Relaxed crystal structures

NaBa2IrO6 (Fm-3m), relaxed in r2SCAN:
{"group": "Fm-3m", "cell": {"a": 8.277}, "sites": [["Ba", "8c", 0.25, 0.25, 0.25], ["Na", "4b", 0.5, 0.5, 0.5], ["Ir", "4a", 0, 0, 0], ["O", "24e", 0.2288, 0, 0]]}

LiBaLaIrO6 (F-43m), relaxed in r2SCAN:
{"group": "F-43m", "cell": {"a": 7.925}, "sites": [["Ba", "4c", 0.25, 0.25, 0.25], ["La", "4d", 0.75, 0.75, 0.75], ["Li", "4b", 0.5, 0.5, 0.5], ["Ir", "4a", 0, 0, 0], ["O", "24f", 0.2422, 0, 0]]}

RaBaCaIrO6 (F-43m), relaxed in r2SCAN:
{"group": "F-43m", "cell": {"a": 8.419}, "sites": [["Ba", "4c", 0.25, 0.25, 0.25], ["Ra", "4d", 0.75, 0.75, 0.75], ["Ca", "4b", 0.5, 0.5, 0.5], ["Ir", "4a", 0, 0, 0], ["O", "24f", 0.2296, 0, 0]]}

Ra2BaIrO6 (C2/m), relaxed in r2SCAN:
{"group": "C2/m", "cell": {"a": 10.742, "b": 6.176, "c": 6.366, "beta": 124.66}, "sites": [["Ra", "4i", 0.2446, 0, 0.7378], ["Ba", "2a", 0, 0, 0], ["Ir", "2d", 0, 0.5, 0.5], ["O", "4i", 0.2874, 0, 0.2236], ["O", "8j", 0.0371, 0.2787, 0.3264]]}

NaBa4YIr2O12 (R-3m), relaxed in r2SCAN:
{"group": "R-3m", "cell": {"a": 5.889, "c": 28.91}, "sites": [["Na", "3a", 0, 0, 0], ["Y", "3b", 0, 0, 0.5], ["Ba", "6c", 0, 0, 0.1212], ["Ba", "6c", 0, 0, 0.3718], ["Ir", "6c", 0, 0, 0.2505], ["O", "18h", 0.8467, 0.1533, 0.2876], ["O", "18h", 0.1558, 0.8442, 0.2106]]}

LiBa4YIr2O12 (R-3m), relaxed in r2SCAN:
{"group": "R-3m", "cell": {"a": 5.837, "c": 28.695}, "sites": [["Li", "3a", 0, 0, 0], ["Y", "3b", 0, 0, 0.5], ["Ba", "6c", 0, 0, 0.1201], ["Ba", "6c", 0, 0, 0.3716], ["Ir", "6c", 0, 0, 0.2522], ["O", "18h", 0.8437, 0.1563, 0.2893], ["O", "18h", 0.156, 0.844, 0.2116]]}

Ba2CaIrO6 (Fm-3m), relaxed in HSE06:
{"group": "Fm-3m", "cell": {"a": 8.351}, "sites": [["Ba", "8c", 0.25, 0.25, 0.25], ["Ca", "4b", 0.5, 0.5, 0.5], ["Ir", "4a", 0, 0, 0], ["O", "24e", 0.229, 0, 0]]}

Ba2SrIrO6 (C2/m), relaxed in r2SCAN:
{"group": "C2/m", "cell": {"a": 10.426, "b": 6.012, "c": 6.119, "beta": 125.07}, "sites": [["Ba", "4i", 0.2471, 0, 0.7422], ["Sr", "2a", 0, 0, 0], ["Ir", "2d", 0, 0.5, 0.5], ["O", "4i", 0.2789, 0, 0.2168], ["O", "8j", 0.0342, 0.2737, 0.3145]]}
